Relaxed structures: P43212 ZnP2(001) on C2/c BiVO4(010)

1 cell of ZnP2(001) on 1 of BiVO4(010), with [010] along [001]; the film is strained by +1.6% and +1.5% in the plane and −1.1% along its normal. The learned potential PET-MAD placed the film on the substrate, for up to three pairs of terminations. DFT then relaxed up to 6 Å on each side of the interface, with the rest of the substrate held and the rest of the film rigid, and the same atoms of each slab alone.

The interface (8 Bi, 32 O, 16 P, 8 V and 8 Zn atoms), relaxed in r2SCAN+rVV10:
72
Lattice="5.1104 0 0 0.0016 5.1177 0 0 0 53.76" pbc="T T F"
O 2.017 1.145 6.785
O 0.517 3.979 6.79
V 1.276 0.001 7.727
Bi 3.841 2.563 7.761
O 5.075 0.831 8.633
O 2.606 4.291 8.613
O 2.585 1.801 9.572
O 5.09 3.321 9.565
V 1.279 2.558 10.468
Bi 3.837 5.117 10.47
O 0.594 1.327 11.414
O 1.96 3.794 11.408
O 3.12 1.288 12.516
O 4.547 3.829 12.516
Bi 1.278 0 13.432
V 3.834 2.559 13.437
O 0 1.835 14.353
O 2.557 3.282 14.353
O 2.556 0.724 15.392
O 0.001 4.394 15.392
V 3.833 0 16.308
Bi 1.278 2.559 16.313
O 4.546 1.271 17.23
O 3.121 3.847 17.23
O 1.991 1.271 18.298
O 0.566 3.847 18.298
V 1.278 0 19.22
Bi 3.834 2.559 19.215
O 0.001 0.724 20.136
O 2.556 4.394 20.136
O 2.555 1.835 21.174
O 0.001 3.282 21.174
Bi 3.833 0 22.095
V 1.278 2.559 22.09
O 0.565 1.288 23.012
O 1.992 3.83 23.012
O 3.125 1.288 24.072
O 4.538 3.791 24.122
Bi 1.314 0.008 25.01
V 3.837 2.529 25.03
O 2.571 3.304 25.946
O 5.107 1.811 25.957
O 2.633 0.784 26.807
O 0.204 4.374 27.056
V 3.837 0.003 27.752
Bi 1.326 2.673 27.901
O 3.083 3.894 28.614
O 4.337 1.161 28.882
P 0.838 3.812 30.7
Zn 4.346 0.464 30.766
P 2.46 4.731 31.921
P 5.052 2.329 31.988
P 3.373 3.182 33.16
Zn 1.708 1.444 33.299
Zn 4.161 4.11 35.161
P 0.757 0.676 35.304
P 4.997 2.337 36.521
P 2.343 4.881 36.49
P 1.474 3.223 37.703
Zn 3.182 1.532 37.853
Zn 0.54 3.997 39.703
P 3.963 0.579 39.851
P 4.873 2.177 41.029
P 2.304 4.834 41.062
P 1.42 1.308 42.243
Zn 3.11 3.019 42.395
Zn 0.626 0.381 44.238
P 4.045 3.822 44.375
P 4.845 2.126 45.609
P 2.473 4.758 45.559
Zn 1.776 2.734 46.517
P 3.426 1.137 46.936

The strained slab of P43212 ZnP2(001) alone (16 P and 8 Zn atoms), relaxed in r2SCAN+rVV10:
24
Lattice="5.1104 0 0 0.0016 5.1177 0 0 0 30.24" pbc="T T F"
P 0.983 3.723 6.937
Zn 4.494 0.263 7.375
P 5.108 2.312 8.272
P 2.468 4.676 8.325
P 3.422 3.118 9.509
Zn 1.732 1.411 9.648
Zn 4.197 4.067 11.506
P 0.787 0.639 11.649
P 2.379 4.843 12.832
P 5.033 2.299 12.863
P 1.509 3.186 14.045
Zn 3.218 1.495 14.195
Zn 0.576 3.96 16.046
P 3.999 0.542 16.193
P 4.909 2.139 17.371
P 2.34 4.796 17.404
P 1.456 1.271 18.586
Zn 3.146 2.981 18.737
Zn 0.661 0.344 20.58
P 4.08 3.784 20.717
P 2.508 4.721 21.902
P 4.881 2.088 21.951
Zn 1.812 2.696 22.86
P 3.462 1.099 23.278

The interface (8 Bi, 32 O, 16 P, 8 V and 8 Zn atoms), relaxed in r2SCAN+rVV10:
72
Lattice="5.1104 0 0 0.0016 5.1177 0 0 0 53.76" pbc="T T F"
O 2.406 1.825 6.783
O 0.123 3.327 6.812
V 1.275 2.559 7.738
Bi 3.843 5.098 7.769
O 0.452 1.229 8.624
O 2.111 3.873 8.636
O 3.075 1.259 9.581
O 4.592 3.86 9.581
Bi 1.28 0.001 10.484
V 3.83 2.558 10.48
O 5.068 1.871 11.421
O 2.597 3.245 11.425
O 2.556 0.724 12.512
O 0.001 4.394 12.512
V 3.833 0 13.428
Bi 1.278 2.559 13.433
O 4.546 1.271 14.35
O 3.121 3.847 14.35
O 1.991 1.271 15.418
O 0.566 3.847 15.418
V 1.278 0 16.34
Bi 3.834 2.559 16.335
O 0.001 0.724 17.256
O 2.556 4.394 17.256
O 2.555 1.835 18.294
O 0.001 3.282 18.294
Bi 3.833 0 19.215
V 1.278 2.559 19.21
O 0.565 1.288 20.132
O 1.992 3.83 20.132
O 3.12 1.288 21.2
O 4.547 3.829 21.2
Bi 1.278 0 22.117
V 3.834 2.559 22.122
O 0 1.835 23.038
O 2.557 3.282 23.038
O 2.565 0.713 24.09
O 5.071 4.417 24.128
Bi 1.294 2.515 25.032
V 3.807 5.105 25.043
O 4.573 1.243 25.975
O 3.098 3.819 25.953
O 2.035 1.199 26.833
O 0.529 3.644 27.074
V 1.276 5.108 27.798
Bi 3.953 2.499 27.898
O 0.082 0.751 28.694
O 2.49 4.578 28.848
P 4.596 3.159 30.755
Zn 2.911 4.798 30.774
P 3.648 1.594 31.908
P 1.073 4.011 32.022
P 1.989 2.412 33.168
Zn 0.273 0.727 33.312
Zn 2.742 3.374 35.17
P 4.44 5.069 35.313
P 3.573 1.608 36.529
P 0.919 4.153 36.497
P 0.049 2.495 37.711
Zn 1.758 0.804 37.861
Zn 4.227 3.269 39.711
P 2.541 4.969 39.859
P 3.449 1.448 41.036
P 0.88 4.106 41.07
P 5.107 0.58 42.251
Zn 1.686 2.29 42.402
Zn 4.314 4.77 44.246
P 2.621 3.093 44.383
P 3.421 1.397 45.616
P 1.049 4.03 45.567
Zn 0.352 2.005 46.525
P 2.002 0.408 46.944
